Relaxed structures: Fm-3m LiCl(100) on Fm-3m BaS(100)

8 cells of LiCl(100) on 5 of BaS(100), with [010] along [01-3]; the film is strained by −0.6% and −0.6% in the plane and +0.7% along its normal. The learned potential PET-MAD placed the film on the substrate, for up to three pairs of terminations. DFT then relaxed up to 6 Å on each side of the interface, with the rest of the substrate held and the rest of the film rigid, and the same atoms of each slab alone.

The interface (30 Ba, 64 Cl, 64 Li and 30 S atoms), relaxed in r2SCAN+rVV10:
188
Lattice="4.517 9.034 0 -9.034 4.517 0 0 0 50.4" pbc="T T F"
Ba -2.255 2.259 6.613
S -9.032 4.519 6.619
S -4.515 4.519 6.619
S 0.002 4.519 6.619
Ba -6.772 6.776 6.613
Ba -2.255 6.776 6.613
Ba 2.262 6.776 6.613
S -4.515 9.036 6.619
S 0.002 9.036 6.619
Ba -2.255 11.293 6.613
S -2.257 2.264 9.744
S -6.774 6.781 9.744
S -2.257 6.781 9.744
S 2.26 6.781 9.744
S -2.257 11.298 9.744
Ba -9.03 4.521 9.753
Ba -4.513 4.521 9.753
Ba 0.004 4.521 9.753
Ba -4.513 9.038 9.753
Ba 0.004 9.038 9.753
S 0 0 12.961
Ba -2.259 2.259 12.961
S -4.517 4.517 12.961
S 0 4.517 12.961
Ba -6.775 6.776 12.961
Ba -2.259 6.776 12.961
Ba 2.259 6.776 12.961
S -4.517 9.034 12.961
S 0 9.034 12.961
Ba -2.258 11.293 12.961
Ba 0 0 16.155
S -2.259 2.259 16.155
Ba -4.517 4.517 16.155
Ba 0 4.517 16.155
S -6.775 6.776 16.155
S -2.259 6.776 16.155
S 2.259 6.776 16.155
Ba -4.517 9.034 16.155
Ba 0 9.034 16.155
S -2.258 11.293 16.155
S -4.526 4.502 19.343
Ba -6.788 6.781 19.349
Ba -2.259 6.774 19.337
Ba 2.27 6.77 19.349
S 0.008 9.049 19.333
S -0.001 0 19.398
Ba -2.251 2.264 19.372
S -0.009 4.518 19.385
S -4.508 9.033 19.382
Ba -2.267 11.289 19.372
S -6.82 6.758 22.442
S -2.252 6.777 22.435
S 2.302 6.798 22.445
Ba -4.545 4.568 22.481
Ba 0.025 8.984 22.464
S -2.311 2.309 22.57
Ba 0.006 4.566 22.566
Ba -4.522 8.987 22.56
Ba 4.514 9.034 22.598
S -2.218 11.238 22.57
Li -2.564 2.482 24.986
Li -2.014 11.032 24.987
Cl -5.167 4.021 25.64
Cl 0.527 9.475 25.625
Cl -0.455 1.608 25.744
Cl -1.712 4.944 25.732
Cl -2.952 8.514 25.736
Cl -4.169 11.846 25.736
Cl 1.536 6.062 25.936
Li -7.248 5.215 26.029
Li -3.926 6.235 26.006
Li -0.753 7.244 25.96
Cl -6.198 7.402 25.974
Li 2.61 8.244 25.982
Li 0.544 3.836 26.197
Li -5.198 9.627 26.191
Li -5.098 3.837 28.347
Li 0.454 9.63 28.329
Li -0.685 1.627 28.405
Cl -2.885 2.756 28.396
Cl -7.385 5.036 28.417
Li -1.795 4.959 28.379
Cl -3.983 6.161 28.407
Li 1.574 6.18 28.449
Cl -0.666 7.309 28.385
Cl 2.734 8.427 28.396
Li -2.853 8.512 28.379
Cl -1.761 10.712 28.393
Li -3.966 11.835 28.398
Cl 0.482 3.882 28.512
Li -6.229 7.295 28.462
Cl -5.136 9.592 28.509
Cl -0.631 1.653 30.98
Li -2.889 2.782 30.98
Cl -5.148 3.911 30.98
Li 0.499 3.911 30.98
Li -7.406 5.04 30.98
Cl -1.76 5.04 30.98
Li -4.018 6.17 30.98
Cl 1.628 6.17 30.98
Cl -6.277 7.299 30.98
Li -0.631 7.299 30.98
Cl -2.889 8.428 30.98
Li 2.757 8.428 30.98
Li -5.148 9.557 30.98
Cl 0.499 9.557 30.98
Li -1.76 10.687 30.98
Cl -4.018 11.816 30.98
Li -0.631 1.653 33.538
Cl -2.889 2.782 33.538
Li -5.148 3.911 33.538
Cl 0.499 3.911 33.538
Cl -7.406 5.04 33.538
Li -1.76 5.04 33.538
Cl -4.018 6.17 33.538
Li 1.628 6.17 33.538
Li -6.277 7.299 33.538
Cl -0.631 7.299 33.538
Li -2.889 8.428 33.538
Cl 2.757 8.428 33.538
Cl -5.148 9.557 33.538
Li 0.499 9.557 33.538
Cl -1.76 10.687 33.538
Li -4.018 11.816 33.538
Cl -0.631 1.653 36.096
Li -2.889 2.782 36.096
Cl -5.148 3.911 36.096
Li 0.499 3.911 36.096
Li -7.406 5.04 36.096
Cl -1.76 5.04 36.096
Li -4.018 6.17 36.096
Cl 1.628 6.17 36.096
Cl -6.277 7.299 36.096
Li -0.631 7.299 36.096
Cl -2.889 8.428 36.096
Li 2.757 8.428 36.096
Li -5.148 9.557 36.096
Cl 0.499 9.557 36.096
Li -1.76 10.687 36.096
Cl -4.018 11.816 36.096
Li -0.631 1.653 38.654
Cl -2.889 2.782 38.654
Li -5.148 3.911 38.654
Cl 0.499 3.911 38.654
Cl -7.406 5.04 38.654
Li -1.76 5.04 38.654
Cl -4.018 6.17 38.654
Li 1.628 6.17 38.654
Li -6.277 7.299 38.654
Cl -0.631 7.299 38.654
Li -2.889 8.428 38.654
Cl 2.757 8.428 38.654
Cl -5.148 9.557 38.654
Li 0.499 9.557 38.654
Cl -1.76 10.687 38.654
Li -4.018 11.816 38.654
Cl -0.631 1.65 41.184
Li -2.88 2.786 41.249
Cl -5.148 3.909 41.184
Li 0.508 3.915 41.249
Li -7.397 5.044 41.249
Cl -1.76 5.038 41.184
Li -4.009 6.174 41.249
Cl 1.627 6.167 41.184
Cl -6.277 7.296 41.184
Li -0.622 7.303 41.249
Cl -2.89 8.426 41.184
Li 2.766 8.432 41.249
Li -5.139 9.561 41.249
Cl 0.498 9.555 41.184
Li -1.751 10.691 41.249
Cl -4.019 11.813 41.184
Li -0.627 1.653 43.622
Li -5.144 3.912 43.622
Li -1.756 5.041 43.622
Li 1.631 6.17 43.622
Li -6.273 7.299 43.622
Li -2.885 8.428 43.622
Li 0.502 9.558 43.622
Li -4.015 11.816 43.622
Cl -2.887 2.779 43.8
Cl 0.501 3.909 43.8
Cl -7.404 5.038 43.8
Cl -4.016 6.167 43.8
Cl -0.628 7.296 43.8
Cl 2.76 8.426 43.8
Cl -5.145 9.555 43.8
Cl -1.757 10.684 43.8

The strained slab of Fm-3m LiCl(100) alone (64 Cl and 64 Li atoms), relaxed in r2SCAN+rVV10:
128
Lattice="4.517 9.034 0 -9.034 4.517 0 0 0 32" pbc="T T F"
Cl -0.631 1.649 7.015
Cl -5.146 3.907 7.014
Cl -1.758 5.038 7.016
Cl 1.632 6.166 7.018
Cl -6.276 7.292 7.018
Cl -2.89 8.423 7.016
Cl 0.499 9.553 7.015
Cl -4.016 11.813 7.018
Li -2.888 2.781 7.202
Li 0.499 3.907 7.2
Li -7.407 5.037 7.203
Li -4.013 6.171 7.203
Li -0.626 7.296 7.204
Li 2.758 8.431 7.207
Li -5.147 9.551 7.204
Li -1.76 10.684 7.204
Li -5.145 3.909 9.543
Li -0.623 1.665 9.555
Cl -2.887 2.781 9.63
Cl 0.498 3.904 9.631
Cl -7.403 5.039 9.632
Li -1.757 5.038 9.557
Cl -4.017 6.169 9.632
Li 1.63 6.173 9.553
Li -6.278 7.295 9.556
Cl -0.628 7.296 9.633
Li -2.889 8.428 9.557
Cl 2.76 8.43 9.632
Cl -5.147 9.556 9.631
Li 0.5 9.556 9.558
Cl -1.757 10.684 9.631
Li -4.014 11.816 9.553
Cl -0.63 1.653 12.166
Li -2.888 2.782 12.166
Cl -5.147 3.912 12.166
Li 0.5 3.912 12.166
Li -7.405 5.041 12.166
Cl -1.759 5.041 12.166
Li -4.017 6.17 12.166
Cl 1.629 6.17 12.166
Cl -6.276 7.299 12.166
Li -0.63 7.299 12.166
Cl -2.888 8.429 12.166
Li 2.758 8.429 12.166
Li -5.147 9.558 12.166
Cl 0.5 9.558 12.166
Li -1.759 10.687 12.166
Cl -4.017 11.816 12.166
Li -0.63 1.653 14.724
Cl -2.888 2.782 14.724
Li -5.147 3.912 14.724
Cl 0.5 3.912 14.724
Cl -7.405 5.041 14.724
Li -1.759 5.041 14.724
Cl -4.017 6.17 14.724
Li 1.629 6.17 14.724
Li -6.276 7.299 14.724
Cl -0.63 7.299 14.724
Li -2.888 8.429 14.724
Cl 2.758 8.429 14.724
Cl -5.147 9.558 14.724
Li 0.5 9.558 14.724
Cl -1.759 10.687 14.724
Li -4.017 11.816 14.724
Cl -0.63 1.653 17.282
Li -2.888 2.782 17.282
Cl -5.147 3.912 17.282
Li 0.5 3.912 17.282
Li -7.405 5.041 17.282
Cl -1.759 5.041 17.282
Li -4.017 6.17 17.282
Cl 1.629 6.17 17.282
Cl -6.276 7.299 17.282
Li -0.63 7.299 17.282
Cl -2.888 8.429 17.282
Li 2.758 8.429 17.282
Li -5.147 9.558 17.282
Cl 0.5 9.558 17.282
Li -1.759 10.687 17.282
Cl -4.017 11.816 17.282
Li -0.63 1.653 19.84
Cl -2.888 2.782 19.84
Li -5.147 3.912 19.84
Cl 0.5 3.912 19.84
Cl -7.405 5.041 19.84
Li -1.759 5.041 19.84
Cl -4.017 6.17 19.84
Li 1.629 6.17 19.84
Li -6.276 7.299 19.84
Cl -0.63 7.299 19.84
Li -2.888 8.429 19.84
Cl 2.758 8.429 19.84
Cl -5.147 9.558 19.84
Li 0.5 9.558 19.84
Cl -1.759 10.687 19.84
Li -4.017 11.816 19.84
Cl -0.63 1.651 22.37
Li -2.879 2.787 22.436
Cl -5.147 3.909 22.37
Li 0.509 3.916 22.436
Li -7.396 5.045 22.436
Cl -1.759 5.039 22.37
Li -4.008 6.174 22.436
Cl 1.628 6.168 22.37
Cl -6.276 7.297 22.37
Li -0.621 7.303 22.436
Cl -2.889 8.426 22.37
Li 2.767 8.433 22.436
Li -5.138 9.562 22.436
Cl 0.499 9.556 22.37
Li -1.75 10.691 22.436
Cl -4.018 11.814 22.37
Li -0.626 1.654 24.808
Li -5.143 3.912 24.808
Li -1.755 5.042 24.808
Li 1.632 6.171 24.808
Li -6.272 7.3 24.808
Li -2.885 8.429 24.808
Li 0.503 9.559 24.808
Li -4.014 11.817 24.808
Cl -2.886 2.78 24.986
Cl 0.502 3.909 24.986
Cl -7.403 5.038 24.986
Cl -4.015 6.168 24.986
Cl -0.627 7.297 24.986
Cl 2.76 8.426 24.986
Cl -5.144 9.556 24.986
Cl -1.756 10.685 24.986
